Relaxed structures: amorphous Hf84W16 oxide

A learned potential made each cell by melting and quenching, and DFT then relaxed it at 0 K.

A cell of the glass, with its volume free (Hf26O67W5), relaxed in r2SCAN+rVV10:
98
Lattice="10.9684 0 0 0 10.9684 0 0 0 10.9684" pbc="T T T"
O 3.773 1.65 0.049
W 5.292 2.396 0.454
Hf 2.037 0.493 0.635
O 1.188 2.337 0.564
O 1.196 6.438 0.573
O 5.397 6.178 0.708
Hf 6.962 10.603 0.811
Hf 0.876 4.304 0.942
O 9.83 4.607 0.933
O 1.964 9.496 1.008
O 8.279 7.496 1.226
O 5.056 9.709 1.247
O 8.374 0.925 1.639
Hf 7.256 5.766 1.648
O 3.648 7.551 1.705
O 4.889 3.61 1.869
O 5.721 1.239 1.958
O 2.525 4.622 2.024
Hf 1.621 7.857 2.04
O 7.606 3.879 2.085
O 3.121 0.68 2.404
Hf 4.206 5.691 2.369
O 7.631 9.701 2.483
O 0.292 3.995 2.923
O 10.869 7.769 2.883
Hf 8.988 8.126 3.015
Hf 4.145 10.065 3.051
Hf 9.24 4.083 3.185
O 8.717 6.028 3.152
O 5.985 6.455 3.224
W 8.686 0.449 3.364
Hf 4.377 2.272 3.42
O 9.886 10.124 3.605
O 2.405 6.526 3.729
O 9.43 2.035 3.799
O 2.426 9.129 3.792
O 3.997 4.418 4.077
Hf 1.829 4.43 4.188
O 2.463 2.369 4.32
O 4.756 8.456 4.372
O 4.763 0.42 4.471
O 7.419 0.337 4.673
O 7.832 7.966 4.726
O 5.796 2.834 4.771
W 6.165 7.442 5.044
O 8.517 4.275 5.173
W 2.58 7.854 5.205
O 0.359 4.857 5.498
O 6.053 5.792 5.697
O 0.962 7.734 5.701
O 3.568 6.359 5.948
Hf 6.171 1.245 5.98
Hf 4.634 4.265 6.048
Hf 2.483 1.803 6.289
O 2.565 3.997 6.256
O 4.36 2.092 6.726
O 6.048 8.319 6.677
O 7.985 2.107 6.843
O 2.364 10.912 6.785
W 8.184 4.036 6.886
O 3.214 8.534 6.903
O 6.273 3.789 7.182
Hf 0.871 4.487 7.357
O 1.177 2.475 7.689
O 9.847 3.952 7.727
O 7.817 5.661 7.695
O 6.647 0.157 7.751
O 4.314 4.954 8.037
Hf 3.645 6.819 8.013
O 1.685 6.149 8.198
O 9.996 0.733 8.331
Hf 6.482 9.247 8.432
Hf 2.693 9.94 8.442
O 8.482 8.694 8.561
O 0.857 9.063 8.708
Hf 8.098 1.441 8.927
Hf 6.178 5.023 8.921
O 7.686 3.484 9.049
O 5.47 7.053 9.033
O 4.604 9.634 9.212
O 10.043 6.258 9.361
Hf 10.112 10.034 9.445
O 2.172 0.562 9.519
Hf 0.406 1.915 9.545
Hf 0.822 7.264 9.742
O 0.535 4.059 9.762
O 2.963 7.764 9.758
Hf 9.347 4.378 9.95
O 8.272 10.698 10.143
O 9.51 2.36 10.168
Hf 8.545 7.488 10.182
O 5.377 3.808 10.3
O 6.534 1.385 10.471
O 7.661 5.627 10.465
O 6.706 8.737 10.528
O 10.27 8.394 10.696
O 0.105 0.17 10.779
Hf 4.723 8.059 10.931

A cell of the glass, with its volume free (Hf27O69W5), relaxed in r2SCAN+rVV10:
101
Lattice="10.9648 0 0 0 10.9648 0 0 0 10.9648" pbc="T T T"
O 2.697 4.308 0.137
O 0.232 4.927 0.148
Hf 1.742 6.303 0.068
Hf 0.411 10.242 0.124
O 9.759 0.611 0.242
O 7.862 8.512 0.596
O 6.94 2.464 0.831
O 9.064 3.749 0.786
Hf 5.603 0.904 1.037
O 6.964 5.577 1.234
Hf 8.459 10.274 1.332
O 3.538 6.511 1.43
Hf 4.159 4.443 1.529
W 3.999 8.685 1.513
O 4.127 2.303 1.619
O 4.038 10.487 1.614
Hf 2.169 1.703 1.741
O 10.368 9.335 1.763
O 1.245 10.904 1.856
Hf 10.529 4.6 2.027
O 0.891 6.392 2.076
O 0.774 3.021 2.163
Hf 7.456 3.767 2.22
O 5.53 8.171 2.225
Hf 7.45 7.226 2.28
O 6.668 10.704 2.291
O 9.295 6.33 2.426
O 2.715 8.498 2.806
O 5.598 4.301 3.013
O 8.999 0.41 3.081
O 2.969 4.484 3.219
O 8.412 8.809 3.172
Hf 10.479 7.827 3.295
O 9.116 3.622 3.373
Hf 2.592 6.559 3.44
Hf 0.038 0.062 3.464
O 7.038 2.258 3.649
O 1.847 1.273 3.777
O 7.07 6.625 4.154
Hf 7.358 10.183 4.232
O 1.029 7.05 4.539
O 10.842 9.43 4.453
O 10.401 1.712 4.642
O 5.376 10.011 4.619
W 8.562 2.136 4.669
Hf 4.512 4.415 4.693
O 0.371 4.596 4.77
O 4.03 6.277 4.762
Hf 1.195 2.759 4.984
O 9.56 6.803 5.097
O 8.041 0.588 5.515
O 3.125 3.098 5.505
O 7.371 8.757 5.672
W 7.923 6.994 5.862
O 3.055 9.924 5.982
O 8.347 3.133 6.115
O 5.515 3.318 6.075
W 0.485 5.967 6.163
W 4.711 9.695 6.291
O 7.216 5.437 6.497
O 2.062 5.575 6.741
O 4.907 7.894 6.693
O 5.349 0.54 6.84
O 0.906 1.973 6.762
O 0.275 7.683 6.879
Hf 3.985 2.105 7.07
O 10.388 5.096 7.404
Hf 6.861 3.668 7.533
O 8.501 7.423 7.579
O 2.986 0.704 8.105
O 2.579 3.161 8.435
O 4.879 9.689 8.365
O 5.178 2.768 8.529
O 5.526 5.315 8.475
O 2.711 8.585 8.468
O 7.582 9.839 8.47
O 7.626 1.838 8.558
Hf 0.737 8.413 8.616
Hf 1.14 1.715 8.673
Hf 4.569 7.561 8.679
Hf 6.35 0.281 8.805
O 0.934 10.533 9.003
O 8.035 4.134 9.246
O 10.425 2.76 9.417
Hf 3.911 4.315 9.381
Hf 10.081 4.945 9.427
O 0.57 6.556 9.375
Hf 8.278 8.289 9.447
O 3.285 6.242 9.54
Hf 3.157 10.321 9.534
O 6.357 7.421 9.651
O 10.117 8.981 9.858
O 8.782 6.336 10.084
O 4.798 0.472 10.229
Hf 6.868 5.546 10.156
Hf 8.601 2.143 10.374
O 4.246 8.649 10.647
O 1.952 0.946 10.711
O 7.296 0.315 10.761
O 5.309 4.32 10.848
O 1.674 8.607 10.922

A cell of the glass, with its volume free (Hf26O67W5), relaxed in r2SCAN+rVV10:
98
Lattice="10.8523 0 0 0 10.8523 0 0 0 10.8523" pbc="T T T"
Hf 1.478 0.192 0.126
O 10.385 3.997 0.101
Hf 1.32 5.113 0.226
O 5.102 6.339 0.253
Hf 7.093 6.68 0.252
O 5.857 10.774 0.272
O 7.459 4.585 0.389
O 3.289 1.136 0.463
O 7.92 8.522 0.546
O 0.421 6.902 0.745
O 0.59 9.437 0.809
Hf 7.86 10.699 0.755
O 8.583 1.897 1.045
O 5.355 2.51 1.148
O 3.289 4.493 1.141
Hf 2.091 8.061 1.232
O 0.603 1.337 1.694
Hf 10.26 3.003 1.791
Hf 4.663 0.66 2.049
Hf 7.121 3.025 2.004
Hf 4.615 5.735 2.067
O 0.936 4.416 2.151
O 6.395 6.978 2.217
O 9.003 10.06 2.344
O 3.634 7.389 2.449
O 4.884 9.669 2.481
O 8.825 4.142 2.637
O 6.735 0.939 2.667
O 2.464 0.008 2.774
O 5.835 4.348 2.86
O 1.183 8.15 3.027
W 1.212 0.979 3.573
O 2.321 2.54 3.617
Hf 5.42 8.195 3.569
O 10.686 2.666 3.842
O 4.577 1.292 4.029
Hf 1.527 4.429 4.141
O 7.131 9.254 4.072
W 8.862 9.823 4.117
O 10.738 10.704 4.06
O 7.37 2.907 4.232
O 5.136 6.271 4.367
O 10.63 5.49 4.485
Hf 9.205 4.102 4.616
Hf 6.491 1.107 4.74
O 2.252 6.261 4.749
O 3.738 4.252 4.824
Hf 0.666 7.574 4.768
O 9.578 8.332 4.767
Hf 5.935 4.419 4.86
O 8.425 0.394 5.191
Hf 3.415 2.365 5.444
O 7.723 5.249 5.443
O 4.235 8.444 5.351
O 1.93 0.849 5.465
O 5.533 2.599 5.935
O 1.424 3.552 5.992
Hf 3.827 6.441 5.98
O 1.321 8.939 6.08
O 5.77 10.57 6.056
O 9.401 2.855 6.238
O 6.464 7.871 6.592
O 0.526 6.61 6.723
O 5.435 5.202 6.792
W 5.217 9.116 6.983
Hf 1.58 10.524 7.119
O 10.354 0.291 7.235
W 9.113 1.594 7.448
O 3.428 2.769 7.432
Hf 7.335 6.055 7.39
O 8.838 7.519 7.452
O 7.333 1.387 7.578
O 2.96 5.506 7.675
O 4.084 7.641 7.715
O 3.567 10.255 7.656
Hf 1.816 3.996 7.909
O 9.2 5.167 7.853
Hf 5.565 3.026 7.967
W 10.346 6.746 8.118
O 7.192 4.053 8.436
O 5.748 9.494 8.713
O 9.56 2.476 8.932
O 0.532 5.329 9.032
O 1.534 0.387 9.071
O 6.391 6.657 9.106
O 0.059 8.221 9.061
Hf 4.272 6.283 9.238
O 4.906 1.691 9.297
O 4.681 4.293 9.347
Hf 8.836 4.357 9.722
Hf 4.384 10.625 9.68
O 2.042 3.427 9.901
O 9.021 6.471 10.095
O 9.328 10.366 10.373
O 2.673 6.638 10.488
Hf 3.898 3.026 10.702
Hf 9.91 8.4 10.816
O 3.022 9.557 10.843

A cell of the glass, with its volume free (Hf26O67W5), relaxed in r2SCAN+rVV10:
98
Lattice="10.769 0 0 0 10.769 0 0 0 10.769" pbc="T T T"
O 1.79 6.766 0.052
O 5.907 6.026 0.437
O 0.433 10.187 0.601
O 4.53 1.789 0.732
O 9.366 5.456 0.746
O 0.884 3.986 1.036
O 10.115 8.07 1.069
Hf 2.373 5.322 1.285
Hf 1.64 8.479 1.253
O 8.692 10.406 1.326
Hf 9.37 3.398 1.368
O 5.737 3.793 1.517
O 6.12 10.491 1.451
O 10.642 1.843 1.797
W 8.892 6.857 1.785
O 7.915 2.134 1.93
O 3.089 9.576 1.897
O 4.08 5.993 2.026
O 7.266 7.461 2.346
Hf 10.41 10.763 2.415
Hf 6.031 5.62 2.518
O 2.787 1.586 2.731
Hf 4.444 2.781 2.741
O 1.795 6.839 2.717
O 8.038 5.14 2.765
Hf 7.375 0.486 2.867
O 2.654 4.141 3.059
O 0.863 9.231 3.068
Hf 1.1 2.796 3.208
O 10.077 3.792 3.276
O 9.819 6.942 3.36
O 5.527 1.334 3.577
Hf 2.612 10.506 3.636
O 9.015 10.331 3.757
O 5.037 4.357 3.877
O 0.772 0.9 4.029
O 5.281 6.833 4.029
Hf 3.437 5.874 4.056
Hf 9.278 5.165 4.531
Hf 0.745 7.76 4.601
O 4.168 9.631 4.639
O 6.72 9.847 4.677
O 7.931 1.447 4.812
O 0.529 5.674 4.823
O 2.696 7.455 5.122
Hf 6.46 7.893 5.164
O 1.09 3.131 5.258
O 7.685 4.01 5.291
O 3.186 1.063 5.395
O 8.035 6.685 5.389
O 1.589 9.687 5.446
Hf 5.156 0.504 5.469
O 9.888 8.601 5.626
Hf 8.694 10.313 5.765
O 3.166 5.056 5.975
Hf 1.193 1.279 6.164
W 7.331 2.516 6.171
O 5.548 2.499 6.26
O 10.102 0.701 6.43
Hf 3.187 9.006 6.413
O 5.062 7.576 6.536
Hf 1.093 4.726 6.63
O 9.712 4.977 6.691
O 7.029 0.465 6.894
O 0.635 6.949 6.914
O 7.732 8.745 7.028
Hf 9.343 7.243 7.064
O 4.656 10.213 7.145
Hf 3.994 6.057 7.511
O 8.249 2.78 7.696
O 1.095 2.892 7.757
O 1.86 10.764 7.816
O 2.936 7.717 7.989
Hf 6.306 9.704 8.156
O 8.057 6.171 8.322
O 2.315 5.252 8.384
Hf 9.025 4.296 8.747
O 5.301 5.224 8.772
Hf 1.172 7.119 8.91
O 10.066 8.081 8.879
O 0.056 5.258 9.029
O 5.86 7.836 8.995
O 10.165 0.033 9.162
W 1.155 10.75 9.501
O 6.234 2.06 9.673
Hf 1.27 3.596 9.71
W 6.798 6.483 9.71
O 4.712 10.342 9.669
O 7.348 10.295 9.769
O 1.846 9.055 9.862
O 7.383 4.493 9.977
O 1.737 1.561 10.119
O 9.935 3.11 10.105
Hf 5.354 3.767 10.349
Hf 9.159 9.441 10.425
O 3.264 4.105 10.582
O 7.97 7.596 10.629
W 5.671 0.605 10.713
